Relaxed surfaces of BaSr15O16 (Im-3m)

Miller indices refer to the conventional cell with roughly a = 10.3 Å. A slab's termination, or an adsorbate's site, needn't be the most stable one. Unless it was free, the lattice is the bulk crystal's, which may come from another functional.

A (100) slab (2 Ba, 32 O and 30 Sr atoms), relaxed in r2SCAN+rVV10 with the first 32 atoms held:
64
Lattice="10.3325 0 0 0 10.3325 0 0 0 23.6253" pbc="T T F"
O 0 0 10.407
Sr 2.598 0 10.468
O 5.166 0 10.483
Sr 7.735 0 10.468
Sr 0 2.598 10.468
O 2.583 2.583 10.483
Sr 5.166 2.568 10.498
O 7.749 2.583 10.483
O 0 5.166 10.483
Sr 2.568 5.166 10.498
Sr 7.764 5.166 10.498
Sr 0 7.735 10.468
O 2.583 7.749 10.483
O 7.749 7.749 10.483
Sr 5.166 7.764 10.498
O 5.166 5.166 10.559
Ba 0 0 13.066
O 2.659 0 13.066
Sr 5.166 0 13.066
O 7.673 0 13.066
Sr 2.598 2.598 13.066
O 5.166 2.583 13.066
Sr 7.735 2.598 13.066
O 0 2.659 13.066
Sr 0 5.166 13.066
O 2.583 5.166 13.066
Sr 5.166 5.166 13.066
O 7.749 5.166 13.066
O 0 7.673 13.066
Sr 2.598 7.735 13.066
O 5.166 7.749 13.066
Sr 7.735 7.735 13.066
Ba 5.166 5.166 7.743
Sr 0 0 7.929
Sr 5.166 0 7.939
Sr 0 5.166 7.939
O 2.575 0 7.999
O 7.757 0 7.999
O 5.166 2.517 8.009
O 0 2.575 7.999
Sr 2.563 2.563 7.971
Sr 7.769 2.563 7.971
O 2.517 5.166 8.009
O 7.816 5.166 8.009
O 0 7.757 7.999
Sr 2.563 7.769 7.971
O 5.166 7.816 8.009
Sr 7.769 7.769 7.971
O 2.583 2.583 15.539
O 7.749 2.583 15.539
O 2.583 7.749 15.539
O 7.749 7.749 15.539
Sr 2.603 0 15.628
O 5.166 0 15.572
Sr 7.729 0 15.628
Sr 0 2.603 15.628
Sr 5.166 2.585 15.597
O 0 5.166 15.572
Sr 2.585 5.166 15.597
O 5.166 5.166 15.555
Sr 7.747 5.166 15.597
Sr 0 7.729 15.628
Sr 5.166 7.747 15.597
O 0 0 15.671

A (110) slab (2 Ba, 32 O and 30 Sr atoms), relaxed in r2SCAN+rVV10:
64
Lattice="8.9482 0 0 -2.9827 8.4364 0 0 0 30.4123" pbc="T T F"
Sr 5.725 2.13 7.902
O 4.443 0.343 8.014
Sr -2.854 8.189 7.96
O 4.787 6.425 8.078
Sr 2.67 7.005 8.995
O 7.683 1.356 9.087
Sr 3.082 0.927 9.824
O 4.725 3.042 9.784
O 1.299 5.227 9.844
Sr 5.878 5.346 9.847
O -1.621 7.501 9.844
Sr 0.02 3.255 9.903
Ba 3.017 4.24 11.431
O 1.401 2.08 11.513
Sr -0.031 6.363 11.514
O 4.431 0.021 11.59
Sr 5.98 2.055 11.592
O -1.474 4.178 11.557
O 4.582 6.353 11.628
Sr 5.938 8.432 11.596
Sr 2.968 7.367 13.31
Sr 2.975 1.045 13.406
O 7.459 1.052 13.383
O 4.534 3.104 13.414
Sr 0 3.173 13.446
O 1.455 5.284 13.426
Sr 5.984 5.266 13.421
O -1.523 7.403 13.39
O 1.49 2.1 15.208
Sr 5.969 2.102 15.219
Sr 2.976 4.215 15.195
O 7.457 4.212 15.225
Sr 0.004 6.32 15.193
O 4.472 6.318 15.204
O 1.492 8.43 15.187
Sr 5.959 8.433 15.217
Sr 3.001 1.047 16.992
O 7.42 1.066 16.986
O 4.442 3.185 17.022
O 1.494 5.27 17.029
Sr 5.957 5.263 17.007
O -1.431 7.322 16.999
Sr 2.982 7.391 16.967
Sr -0.015 3.149 17.102
O 1.599 2.134 18.784
Sr 2.955 4.214 18.816
O 7.414 4.239 18.822
Sr 0.015 6.274 18.821
Sr 5.934 2.145 18.898
O 4.384 6.299 18.899
O 1.509 8.396 18.855
Ba 0.034 0.022 18.981
Sr 3.002 7.474 20.509
O 7.265 1.009 20.568
Sr 2.895 1.128 20.566
O 4.345 3.282 20.568
Sr 6.065 5.146 20.589
O -1.241 7.26 20.629
O 1.718 5.574 21.325
Sr -0.312 2.787 21.417
O 1.804 2.207 22.334
O -1.523 4.561 22.399
Sr 3.112 3.971 22.453
Sr -0.241 6.348 22.51

A (310) slab (4 Ba, 64 O and 60 Sr atoms), relaxed in r2SCAN+rVV10 with the first 40 atoms held:
128
Lattice="10.3325 0 0 -5.1662 16.3371 0 0 0 28.8697" pbc="T T F"
O 5.166 13.911 12.729
O 0 5.718 12.801
Sr 2.568 5.732 12.806
Sr 7.764 5.732 12.806
O 5.166 5.79 12.825
Sr -2.568 13.891 12.787
O 0 13.887 12.801
Sr 2.568 13.891 12.787
Sr 0 0.019 13.609
O 2.583 0 13.618
O 7.749 0 13.618
O -2.583 8.169 13.618
Sr 0 8.169 13.618
O 2.583 8.169 13.618
Sr 5.166 8.169 13.618
Sr 0 16.318 13.627
Sr 2.568 2.446 14.449
Sr 7.764 2.446 14.449
O 0 2.451 14.435
O 5.166 10.547 14.411
Sr -2.568 10.605 14.43
O 0 10.619 14.435
Sr 2.568 10.605 14.43
O 5.166 2.427 14.507
Sr 0 4.892 15.233
O 2.583 4.901 15.252
Sr 5.166 4.91 15.27
O 7.749 4.901 15.252
O -2.507 13.07 15.252
Sr 0 13.07 15.252
O 2.507 13.07 15.252
Ba 5.166 13.07 15.252
O 0 7.376 15.997
Sr 2.598 7.356 16.055
O 5.166 7.352 16.069
Sr 7.735 7.356 16.055
Sr -2.568 15.534 16.073
O 0 15.52 16.069
Sr 2.568 15.534 16.073
O 5.166 15.592 16.093
Sr -2.589 15.802 7.957
O 0 15.804 8.026
Sr 2.589 15.802 7.957
O 5.166 15.815 8.043
Ba 0 9.936 8.574
Sr 0 1.729 8.819
O 2.586 1.671 8.848
Sr 5.166 1.722 8.78
O 7.746 1.671 8.848
Sr 5.166 10.007 8.773
O -2.662 10.017 8.877
O 2.662 10.017 8.877
O 5.166 4.146 9.538
O 0 4.112 9.636
Sr 2.564 4.104 9.566
Sr 7.768 4.104 9.566
Sr -2.595 12.242 9.66
O 0 12.165 9.655
Sr 2.595 12.242 9.66
O 5.166 12.194 9.685
O -2.584 14.746 10.195
Sr 0 14.685 10.202
O 2.584 14.746 10.195
Sr 5.166 14.68 10.216
Sr 0 6.443 10.427
Sr 5.166 6.469 10.395
O 2.582 6.426 10.47
O 7.75 6.426 10.47
Sr -2.588 8.904 11.047
O 0 8.935 11.034
Sr 2.588 8.904 11.047
O 5.166 8.948 11.03
O 5.166 0.745 11.152
O 0 0.836 11.182
Sr 2.568 0.798 11.195
Sr 7.764 0.798 11.195
Sr 0 3.256 12.009
O 2.509 3.265 11.962
Ba 5.166 3.251 12.007
O 7.823 3.265 11.962
Sr 0 11.412 12.01
Sr 5.166 11.41 12.011
O -2.584 11.471 12.016
O 2.584 11.471 12.016
Sr 0 1.644 16.846
Sr 0 9.812 16.842
O 2.592 1.604 16.864
Sr 5.166 1.637 16.853
O 7.741 1.604 16.864
O -2.589 9.818 16.891
O 2.589 9.818 16.891
Sr 5.166 9.808 16.852
O 0 12.232 17.702
Sr -2.564 12.26 17.678
Sr 2.564 12.26 17.678
O 0 4.034 17.796
O 5.166 4.117 17.836
Sr 2.595 4.156 17.804
Sr 7.737 4.156 17.804
O 5.166 12.199 17.774
O 2.649 6.662 18.395
O 7.683 6.662 18.395
Sr 5.166 6.634 18.466
Sr 0 14.724 18.646
Ba 0 6.572 18.665
O -2.583 14.665 18.657
O 2.583 14.665 18.657
Sr 5.166 14.728 18.67
Sr 2.589 0.829 19.22
Sr 7.744 0.829 19.22
O 0 0.87 19.205
O 5.166 0.891 19.207
O 0 9.049 19.214
O 5.166 8.993 19.206
Sr -2.612 9.021 19.253
Sr 2.612 9.021 19.253
O 2.575 3.069 19.984
O 7.758 3.069 19.984
O -2.581 11.417 20.039
O 2.581 11.417 20.039
Sr 0 3.033 20.075
Sr 5.166 3.077 20.081
Sr 0 11.365 20.074
Sr 5.166 11.356 20.091
O 0 13.637 20.82
O 5.166 13.629 20.837
Sr -2.582 13.625 20.911
Sr 2.582 13.625 20.911

A (210) slab (5 Ba, 80 O and 75 Sr atoms), relaxed in r2SCAN+rVV10 with the first 64 atoms held:
160
Lattice="10.3325 0 0 0 23.1041 0 0 0 26.2987" pbc="T T F"
O 0 19.672 11.332
Sr 0 2.31 11.4
O 2.507 2.31 11.4
Ba 5.166 2.31 11.4
O 7.825 2.31 11.4
Sr 2.598 8.08 11.413
O 5.166 8.086 11.4
Sr 7.735 8.08 11.413
Sr 0 13.862 11.4
O 2.583 13.862 11.4
Sr 5.166 13.862 11.4
O 7.749 13.862 11.4
Sr 2.598 19.645 11.386
O 5.166 19.639 11.4
Sr 7.735 19.645 11.386
O 0 8.052 11.467
Sr 5.166 10.39 12.535
O 0 16.105 12.521
Sr 2.598 16.16 12.548
Sr 7.735 16.16 12.548
Sr 0 21.969 12.548
O 0 4.621 12.555
Sr 2.568 4.634 12.561
Sr 7.764 4.634 12.561
O 5.166 4.689 12.589
Sr 0 10.403 12.575
O 2.583 10.397 12.555
O 7.749 10.397 12.555
O 5.166 16.173 12.555
O 2.583 21.949 12.555
Sr 5.166 21.929 12.561
O 7.749 21.949 12.555
O 5.166 12.741 13.642
Sr 2.568 1.149 13.723
Sr 7.764 1.149 13.723
O 0 1.155 13.71
Sr 0 6.931 13.71
O 2.583 6.931 13.71
Sr 5.166 6.931 13.71
O 7.749 6.931 13.71
O 0 12.707 13.71
Sr 2.568 12.714 13.697
Sr 7.764 12.714 13.697
Ba 0 18.483 13.71
O 2.659 18.483 13.71
Sr 5.166 18.483 13.71
O 7.673 18.483 13.71
O 5.166 1.121 13.778
Sr 0 3.459 14.845
O 5.166 9.174 14.831
O 2.583 3.466 14.865
Sr 5.166 3.472 14.885
O 7.749 3.466 14.865
O 0 9.242 14.865
Sr 2.568 9.228 14.859
Sr 7.764 9.228 14.859
Sr 0 14.998 14.872
O 2.583 15.018 14.865
Sr 5.166 15.037 14.859
O 7.749 15.018 14.865
Sr 2.598 20.807 14.872
O 5.166 20.794 14.865
Sr 7.735 20.807 14.872
O 0 20.862 14.899
Sr 5.166 1.339 7.949
Sr 0 1.33 7.998
Sr 2.642 7.05 8.017
Sr 7.69 7.05 8.017
Sr 0 12.92 8.022
Sr 5.166 12.878 8.013
Sr 2.584 18.646 7.996
Sr 7.748 18.646 7.996
O 2.58 1.324 8.093
O 7.752 1.324 8.093
O 0 6.999 8.065
O 5.166 7.081 8.104
O 2.574 12.866 8.116
O 7.758 12.866 8.116
O 0 18.638 8.077
O 5.166 18.624 8.089
Ba 0 9.277 8.939
O 5.166 3.415 9.073
Sr 0 20.753 9.138
O 0 3.365 9.182
Sr 2.554 3.428 9.157
Sr 7.778 3.428 9.157
O 2.652 9.108 9.187
O 7.681 9.108 9.187
Sr 5.166 9.203 9.172
O 0 14.942 9.181
O 5.166 14.919 9.185
Sr 2.589 14.978 9.182
Sr 7.744 14.978 9.182
O 2.586 20.683 9.177
Sr 5.166 20.738 9.152
O 7.747 20.683 9.177
O 5.166 23.074 10.023
O 0 0.014 10.089
Sr 0 5.749 10.144
Sr 5.166 5.746 10.139
O 2.594 5.789 10.126
O 7.738 5.789 10.126
Sr 2.588 11.52 10.146
Sr 7.745 11.52 10.146
O 5.166 11.583 10.115
Sr 0 17.291 10.099
Sr 5.166 17.293 10.125
O 2.584 17.353 10.114
O 7.749 17.353 10.114
Sr 2.575 23.053 10.096
Sr 7.757 23.053 10.096
O 0 11.656 10.163
O 0 5.737 16.137
O 5.166 5.725 16.148
Sr 2.587 5.789 16.131
Sr 7.746 5.789 16.131
Sr 0 0.028 16.162
Sr 5.166 0.033 16.153
O 2.508 11.499 16.207
O 7.824 11.499 16.207
Sr 0 11.569 16.179
Ba 5.166 11.581 16.197
O 0 17.27 16.246
O 5.166 17.303 16.175
Sr 2.59 17.356 16.17
Sr 7.743 17.356 16.17
O 2.583 23.067 16.162
O 7.749 23.067 16.162
Sr 2.59 2.342 17.075
Sr 7.742 2.342 17.075
O 0 2.407 17.08
O 5.166 2.384 17.066
Sr 0 8.094 17.056
Sr 5.166 8.069 17.087
O 2.576 8.153 17.056
O 7.757 8.153 17.056
Sr 2.571 13.915 17.102
Sr 7.762 13.915 17.102
O 0 13.959 17.082
O 5.166 14.046 17.103
Sr 0 19.682 17.111
O 2.579 19.735 17.066
Sr 5.166 19.675 17.078
O 7.753 19.735 17.066
O 2.663 4.432 18.16
O 7.669 4.432 18.16
O 0 10.16 18.205
O 2.58 16.003 18.188
O 7.752 16.003 18.188
O 0 21.773 18.191
O 5.166 21.761 18.179
Sr 5.166 4.422 18.272
Sr 2.546 10.146 18.302
O 5.166 10.11 18.275
Sr 7.786 10.146 18.302
Sr 0 15.984 18.303
Sr 5.166 16.032 18.296
Sr 2.59 21.764 18.268
Sr 7.743 21.764 18.268
Ba 0 4.466 18.46

A (310) slab (4 Ba, 64 O and 60 Sr atoms), relaxed in r2SCAN+rVV10 with the first 48 atoms held:
128
Lattice="10.3325 0 0 -5.1662 16.3371 0 0 0 28.1435" pbc="T T F"
O 5.166 0.841 11.931
O 0 0.817 12.003
Sr 2.568 0.822 11.989
Sr 7.764 0.822 11.989
Sr -2.598 8.999 12.008
Sr 2.598 8.999 12.008
O 5.166 8.985 12.003
O 0 9.057 12.027
Sr 0 3.249 12.829
O 2.583 3.267 12.82
Sr 5.166 3.286 12.81
O 7.749 3.267 12.82
O -2.583 11.436 12.82
Sr 0 11.436 12.82
O 2.583 11.436 12.82
Sr 5.166 11.436 12.82
O 5.166 5.718 13.637
O 0 13.814 13.613
Sr -2.598 13.873 13.632
Sr 2.598 13.873 13.632
O 5.166 13.887 13.637
O 0 5.694 13.709
Sr 2.598 5.713 13.651
Sr 7.735 5.713 13.651
Sr 5.166 8.159 14.435
Sr 0 0 14.454
O 2.507 0 14.454
Ba 5.166 0 14.454
O 7.825 0 14.454
O -2.583 8.169 14.454
Sr 0 8.178 14.472
O 2.583 8.169 14.454
O 5.166 10.643 15.198
O 0 2.451 15.27
Sr 2.568 2.465 15.275
O 5.166 2.523 15.294
Sr 7.764 2.465 15.275
Sr -2.568 10.624 15.256
O 0 10.619 15.27
Sr 2.568 10.624 15.256
Sr 0 4.901 16.087
O 2.583 4.901 16.087
Sr 5.166 4.901 16.087
O 7.749 4.901 16.087
O -2.583 13.07 16.087
Sr 0 13.051 16.097
O 2.583 13.07 16.087
Sr 5.166 13.088 16.078
Ba 5.166 13.231 7.768
Sr 0 5.154 7.911
O 2.582 5.164 8.045
Sr 5.166 5.154 7.963
O 7.751 5.164 8.045
Sr 0 13.307 7.965
O -2.504 13.315 8.061
O 2.504 13.315 8.061
O 0 7.406 8.731
Sr 2.598 7.432 8.787
O 5.166 7.37 8.829
Sr 7.734 7.432 8.787
O 5.166 15.499 8.834
Sr -2.572 15.57 8.829
Sr 2.572 15.57 8.829
O 0 15.525 8.863
Sr 0 1.548 9.607
Sr 5.166 1.563 9.6
Sr 5.166 9.734 9.646
Sr 0 9.76 9.619
O 2.581 1.571 9.675
O 7.751 1.571 9.675
O -2.585 9.751 9.691
O 2.585 9.751 9.691
O 0 3.996 10.116
Sr 2.592 4.022 10.196
Sr 7.741 4.022 10.196
O 5.166 4.067 10.184
Sr -2.577 12.209 10.238
O 0 12.237 10.215
Sr 2.577 12.209 10.238
O 5.166 12.224 10.216
Ba 0 6.48 11.213
Sr 5.166 6.502 11.213
O 2.656 6.555 11.193
O 7.677 6.555 11.193
O -2.584 14.711 11.207
Sr 0 14.657 11.21
O 2.584 14.711 11.207
Sr 5.166 14.654 11.208
O 0 7.339 16.892
O 5.166 7.292 16.876
Sr 2.576 7.375 16.869
Sr 7.756 7.375 16.869
O 5.166 15.519 16.904
Sr -2.601 15.551 16.88
Sr 2.601 15.551 16.88
O 0 15.48 16.976
O 2.585 1.647 17.871
O 7.747 1.647 17.871
Sr 0 1.68 17.857
Sr 5.166 1.683 17.882
O -2.508 9.811 17.937
Sr 0 9.84 17.896
O 2.508 9.811 17.937
Ba 5.166 9.854 17.917
O 0 4.127 18.402
O 5.166 4.125 18.414
O 0 12.319 18.417
O 5.166 12.404 18.418
Sr 2.584 4.145 18.454
Sr 7.749 4.145 18.454
Sr -2.562 12.348 18.471
Sr 2.562 12.348 18.471
O 2.578 6.514 19.22
O 7.754 6.514 19.22
O -2.583 14.717 19.243
O 2.583 14.717 19.243
Sr 0 6.448 19.262
Sr 5.166 6.436 19.294
Sr 0 14.655 19.308
Sr 5.166 14.673 19.297
O 0 0.605 20.042
Sr 2.584 0.593 20.121
O 5.166 0.588 20.054
Sr 7.749 0.593 20.121
O 0 8.689 20.08
Sr -2.544 8.694 20.169
Sr 2.544 8.694 20.169
O 5.166 8.65 20.167

A (210) slab (5 Ba, 80 O and 75 Sr atoms), relaxed in r2SCAN+rVV10 with the first 80 atoms held:
160
Lattice="10.3325 0 0 0 23.1041 0 0 0 29.6625" pbc="T T F"
O 0 3.466 12.521
Sr 2.568 3.472 12.508
O 5.166 3.5 12.453
Sr 7.764 3.472 12.508
Ba 0 9.242 12.521
O 2.659 9.242 12.521
Sr 5.166 9.242 12.521
O 7.673 9.242 12.521
O 0 15.018 12.521
Sr 2.568 15.011 12.534
Sr 7.764 15.011 12.534
Sr 0 20.794 12.521
O 2.583 20.794 12.521
Sr 5.166 20.794 12.521
O 7.749 20.794 12.521
O 5.166 14.984 12.589
O 5.166 23.036 13.642
O 0 0 13.676
Sr 0 5.756 13.683
O 2.583 5.776 13.676
Sr 5.166 5.796 13.669
O 7.749 5.776 13.676
O 0 11.62 13.71
Sr 2.598 11.565 13.683
O 5.166 11.552 13.676
Sr 7.735 11.565 13.683
Sr 0 17.321 13.656
O 2.583 17.328 13.676
Sr 5.166 17.335 13.696
O 7.749 17.328 13.676
Sr 2.568 23.091 13.669
Sr 7.764 23.091 13.669
Sr 0 2.31 14.831
O 2.507 2.31 14.831
Ba 5.166 2.31 14.831
O 7.825 2.31 14.831
Sr 2.598 8.08 14.844
O 5.166 8.086 14.831
Sr 7.735 8.08 14.844
Sr 0 13.862 14.831
O 2.583 13.862 14.831
Sr 5.166 13.862 14.831
O 7.749 13.862 14.831
Sr 2.598 19.645 14.818
O 5.166 19.639 14.831
Sr 7.735 19.645 14.818
O 0 19.672 14.763
O 0 8.052 14.899
O 0 4.621 15.986
Sr 2.568 4.634 15.993
Sr 7.764 4.634 15.993
O 5.166 4.689 16.02
Sr 0 10.403 16.006
O 2.583 10.397 15.986
Sr 5.166 10.39 15.967
O 7.749 10.397 15.986
O 0 16.105 15.952
Sr 2.598 16.16 15.98
O 5.166 16.173 15.986
Sr 7.735 16.16 15.98
O 2.583 21.949 15.986
Sr 5.166 21.929 15.993
O 7.749 21.949 15.986
Sr 0 21.969 15.98
O 0 1.155 17.142
Sr 0 6.931 17.142
O 2.583 6.931 17.142
Sr 5.166 6.931 17.142
O 7.749 6.931 17.142
O 0 12.707 17.142
Sr 2.568 12.714 17.128
O 5.166 12.741 17.074
Sr 7.764 12.714 17.128
Ba 0 18.483 17.142
O 2.659 18.483 17.142
Sr 5.166 18.483 17.142
O 7.673 18.483 17.142
Sr 2.568 1.149 17.155
O 5.166 1.121 17.21
Sr 7.764 1.149 17.155
Ba 0 0.319 7.769
Sr 5.166 0.36 7.978
O 2.663 0.372 8.077
O 7.669 0.372 8.077
Sr 0 19.756 9.137
Sr 5.166 19.788 9.122
O 0 2.378 9.176
O 5.166 2.402 9.208
Sr 2.596 2.466 9.177
Sr 7.737 2.466 9.177
O 2.587 19.791 9.213
O 7.745 19.791 9.213
O 0 21.991 10.045
Sr 2.585 22.029 10.082
O 5.166 22.007 10.05
Sr 7.748 22.029 10.082
Ba 5.166 16.142 10.166
Sr 0 4.677 10.284
O 2.582 4.689 10.346
Sr 5.166 4.691 10.276
O 7.751 4.689 10.346
Sr 0 16.223 10.339
O 2.503 16.241 10.44
O 7.829 16.241 10.44
O 0 18.494 11.23
O 5.166 18.48 11.204
Sr 2.581 18.502 11.279
Sr 7.751 18.502 11.279
Sr 0 1.167 11.387
O 2.583 1.223 11.398
Sr 5.166 1.172 11.387
O 7.749 1.223 11.398
Sr 2.605 6.947 11.413
Sr 7.727 6.947 11.413
O 0 6.842 11.461
O 5.166 6.919 11.467
Sr 5.166 12.744 11.569
Sr 0 12.768 11.554
O 2.585 12.771 11.621
O 7.747 12.771 11.621
O 5.166 9.193 18.035
O 0 9.181 18.05
Sr 2.589 9.198 18.118
Sr 7.744 9.198 18.118
O 2.582 15.013 18.182
Sr 5.166 14.972 18.229
O 7.751 15.013 18.182
Sr 0 14.953 18.264
O 5.166 20.737 18.275
O 0 20.818 18.309
Sr 2.599 20.783 18.266
Sr 7.734 20.783 18.266
Sr 0 3.44 18.394
O 2.585 3.463 18.444
Sr 5.166 3.452 18.424
O 7.747 3.463 18.444
O 0 5.699 19.237
O 5.166 5.714 19.246
Sr 2.578 5.727 19.319
Sr 7.754 5.727 19.319
O 5.166 17.235 19.326
O 0 17.183 19.42
Sr 2.605 17.233 19.386
Sr 7.728 17.233 19.386
Sr 0 23.018 19.618
Sr 5.166 23.03 19.604
O 2.584 23.045 19.651
O 7.748 23.045 19.651
O 2.58 19.546 20.444
O 7.753 19.546 20.444
O 0 2.168 20.458
O 5.166 2.165 20.472
Sr 0 19.467 20.523
Sr 5.166 19.471 20.484
Sr 2.578 2.182 20.558
Sr 7.754 2.182 20.558
O 0 21.558 21.618
O 5.166 21.555 21.599
Sr 2.589 21.574 21.686
Sr 7.744 21.574 21.686

A (100) slab (3 Ba, 48 O and 45 Sr atoms), relaxed in r2SCAN+rVV10 with the first 32 atoms held:
96
Lattice="10.3325 0 0 0 10.3325 0 0 0 28.7915" pbc="T T F"
Ba 0 0 13.066
O 2.659 0 13.066
Sr 5.166 0 13.066
O 7.673 0 13.066
Sr 2.598 2.598 13.066
O 5.166 2.583 13.066
Sr 7.735 2.598 13.066
O 0 2.659 13.066
Sr 0 5.166 13.066
O 2.583 5.166 13.066
Sr 5.166 5.166 13.066
O 7.749 5.166 13.066
O 0 7.673 13.066
Sr 2.598 7.735 13.066
O 5.166 7.749 13.066
Sr 7.735 7.735 13.066
O 5.166 0 15.649
O 2.583 2.583 15.649
Sr 5.166 2.568 15.635
O 7.749 2.583 15.649
O 0 5.166 15.649
Sr 2.568 5.166 15.635
O 5.166 5.166 15.573
Sr 7.764 5.166 15.635
O 2.583 7.749 15.649
O 7.749 7.749 15.649
Sr 5.166 7.764 15.635
O 0 0 15.725
Sr 2.598 0 15.664
Sr 7.735 0 15.664
Sr 0 2.598 15.664
Sr 0 7.735 15.664
Ba 5.166 5.166 7.688
Sr 0 0 7.926
Sr 5.166 0 7.934
Sr 0 5.166 7.934
O 2.575 0 8.003
O 7.757 0 8.003
O 5.166 2.518 7.998
O 0 2.575 8.003
Sr 2.558 2.558 7.964
Sr 7.774 2.558 7.964
O 2.518 5.166 7.998
O 7.814 5.166 7.998
O 0 7.757 8.003
Sr 2.558 7.774 7.964
O 5.166 7.814 7.998
Sr 7.774 7.774 7.964
O 0 0 10.38
Sr 2.602 0 10.482
O 5.166 0 10.455
Sr 7.731 0 10.482
Sr 0 2.602 10.482
O 2.58 2.58 10.468
Sr 5.166 2.591 10.479
O 7.752 2.58 10.468
O 0 5.166 10.455
Sr 2.591 5.166 10.479
O 5.166 5.166 10.453
Sr 7.741 5.166 10.479
Sr 0 7.731 10.482
Sr 5.166 7.741 10.479
O 2.58 7.752 10.468
O 7.752 7.752 10.468
Sr 0 0 18.242
Sr 5.166 0 18.243
Sr 2.57 2.57 18.234
Sr 7.762 2.57 18.234
Sr 0 5.166 18.243
Ba 5.166 5.166 18.24
Sr 2.57 7.762 18.234
Sr 7.762 7.762 18.234
O 2.577 0 18.26
O 7.756 0 18.26
O 5.166 2.507 18.265
O 0 2.577 18.26
O 2.507 5.166 18.265
O 7.825 5.166 18.265
O 0 7.756 18.26
O 5.166 7.825 18.265
O 0 0 20.733
O 5.166 0 20.748
O 2.583 2.583 20.71
O 7.75 2.583 20.71
O 0 5.166 20.748
O 2.583 7.75 20.71
O 7.75 7.75 20.71
Sr 2.58 0 20.776
Sr 7.753 0 20.776
Sr 0 2.58 20.776
Sr 5.166 2.563 20.808
Sr 2.563 5.166 20.808
O 5.166 5.166 20.845
Sr 7.769 5.166 20.808
Sr 0 7.753 20.776
Sr 5.166 7.769 20.808
